Relaxed surfaces of NiRuSc2 (Fm-3m)

Miller indices refer to the conventional cell with roughly a = 6.4 Å. A slab's termination, or an adsorbate's site, needn't be the most stable one. Unless it was free, the lattice is the bulk crystal's, which may come from another functional.

A (110) slab (5 Ni, 5 Ru and 10 Sc atoms), relaxed in r2SCAN:
20
Lattice="4.4831 0 0 0 6.3401 0 0 0 23.8663" pbc="T T F"
Sc 2.242 1.597 7.421
Sc 2.242 4.743 7.421
Ru 0 3.17 7.594
Ni 0 0 7.672
Ru 2.242 0 9.646
Sc 0 1.6 9.694
Ni 2.242 3.17 9.666
Sc 0 4.74 9.694
Ni 0 0 11.933
Sc 2.242 1.583 11.933
Ru 0 3.17 11.933
Sc 2.242 4.757 11.933
Ru 2.242 0 14.22
Sc 0 1.6 14.173
Ni 2.242 3.17 14.201
Sc 0 4.74 14.173
Ni 0 0 16.194
Ru 0 3.17 16.272
Sc 2.242 1.597 16.446
Sc 2.242 4.743 16.446

A (111) slab (6 Ni, 6 Ru and 12 Sc atoms), relaxed in r2SCAN:
24
Lattice="4.4831 0 0 0 7.765 0 0 0 25.8814" pbc="T T F"
Ni 0 0.021 7.949
Sc 0 2.629 8.337
Sc 2.242 6.431 8.327
Ru 2.242 1.284 9.258
Ru 0 5.201 9.328
Sc 2.242 3.867 10.169
Sc 0 0.015 10.276
Ni 0 2.605 11.073
Ni 2.242 6.456 11.112
Sc 2.242 1.307 12.019
Sc 0 5.163 12.016
Ru 0 0 12.941
Ru 2.242 3.883 12.941
Sc 0 2.602 13.866
Sc 2.242 6.458 13.862
Ni 2.242 1.309 14.77
Ni 0 5.16 14.809
Sc 0 7.75 15.605
Sc 2.242 3.898 15.712
Ru 0 2.564 16.553
Ru 2.242 6.481 16.623
Sc 0 5.136 17.544
Sc 2.242 1.334 17.555
Ni 0 7.744 17.933

A (331) slab (16 Ni, 16 Ru and 32 Sc atoms), relaxed in r2SCAN:
64
Lattice="8.9663 0 0 2.2416 9.7708 0 0 0 26.5362" pbc="T T F"
Sc 4.591 8.343 7.881
Sc 8.851 8.345 7.881
Ni 2.237 9.42 7.876
Ru 6.721 6.714 8.389
Ru 2.24 6.779 8.354
Sc 4.437 5.173 8.511
Sc 9.011 5.187 8.508
Sc 4.485 1.945 9.126
Sc 8.963 2.003 9.147
Ni 2.246 3.636 9.09
Ni 6.716 3.643 9.091
Ru 2.232 0.499 9.637
Ru 6.731 0.492 9.64
Sc 2.241 8.703 10.13
Sc 6.721 8.734 10.07
Ni 4.486 7.182 10.354
Ni 8.96 7.181 10.358
Sc 2.242 5.647 10.736
Sc 6.722 5.651 10.73
Ru 4.482 4.081 11.01
Ru 8.967 4.095 11.016
Sc 2.247 2.549 11.399
Sc 6.718 2.552 11.394
Ni 4.482 1.056 11.772
Ni 8.967 1.072 11.802
Sc 8.959 9.249 12.201
Sc 4.489 9.251 12.199
Ru 2.244 7.69 12.606
Ru 6.721 7.702 12.576
Sc 4.485 6.155 12.932
Sc 8.963 6.156 12.933
Ni 2.244 4.626 13.272
Ni 6.723 4.63 13.264
Sc 4.481 3.101 13.605
Sc 8.969 3.101 13.603
Ru 6.722 1.567 13.93
Ru 2.245 1.554 13.96
Sc 0.007 0.008 14.336
Sc 4.477 0.006 14.337
Ni 8.965 8.184 14.734
Ni 4.484 8.201 14.764
Sc 2.248 6.704 15.142
Sc 6.719 6.708 15.137
Ru 4.484 5.175 15.526
Ru 8.966 5.162 15.52
Sc 2.244 3.605 15.806
Sc 6.724 3.61 15.8
Ni 4.48 2.074 16.182
Ni 8.973 2.075 16.178
Sc 6.725 0.554 16.407
Sc 2.245 0.522 16.466
Ru 2.236 8.764 16.896
Ru 6.734 8.758 16.899
Ni 2.25 5.614 17.445
Ni 6.72 5.62 17.446
Sc 4.481 7.312 17.411
Sc 8.97 7.253 17.389
Sc 4.53 4.083 18.025
Sc 8.921 4.069 18.029
Ru 2.246 2.542 18.147
Ru 6.727 2.478 18.182
Sc 4.375 0.914 18.655
Sc 9.082 0.912 18.655
Ni 8.971 9.608 18.661

A (311) slab (12 Ni, 12 Ru and 24 Sc atoms, net moment 0.6 μB), relaxed in r2SCAN:
48
Lattice="7.765 0 0 2.5883 8.5846 0 0 0 26.3697" pbc="T T F"
Ru 2.471 3.924 7.823
Sc 7.76 4.682 7.9
Sc 6.214 0.459 7.981
Ni 3.953 1.253 8.715
Ni 5.262 5.355 8.704
Sc 1.295 1.97 8.861
Sc 2.601 6.208 8.855
Ru 6.517 2.684 9.322
Ru 7.821 7.026 9.337
Sc 5.261 7.779 9.762
Sc 3.916 3.512 9.865
Ni 1.3 4.297 10.284
Ni 10.325 8.581 10.255
Sc 6.512 5.061 10.817
Sc 5.199 0.774 10.858
Ru 2.576 1.531 11.264
Ru 3.902 5.883 11.257
Sc 7.778 2.324 11.733
Sc 9.086 6.635 11.741
Ni 6.457 7.411 12.227
Ni 5.181 3.128 12.273
Sc 2.605 3.903 12.689
Sc 3.891 8.186 12.671
Ru 6.465 0.392 13.203
Ru 7.771 4.681 13.167
Sc 3.866 1.17 13.681
Sc 5.169 5.471 13.699
Ni 1.29 1.945 14.097
Ni 2.602 6.246 14.143
Sc 6.458 2.749 14.637
Sc 7.738 7.022 14.629
Ru 3.894 3.542 15.105
Ru 5.157 7.775 15.112
Sc 9.037 4.299 15.511
Sc 7.724 0.012 15.552
Ni 5.171 0.776 16.086
Ni 6.499 5.076 16.115
Sc 2.555 1.56 16.505
Sc 3.798 5.878 16.608
Ru 7.719 2.389 17.048
Ru 9.003 6.631 17.033
Sc 5.176 3.103 17.508
Sc 6.459 7.449 17.515
Ni 2.518 3.819 17.655
Ni 3.797 8.302 17.666
Sc 8.022 4.614 18.389
Sc 6.476 0.391 18.47
Ru 4 1.149 18.547
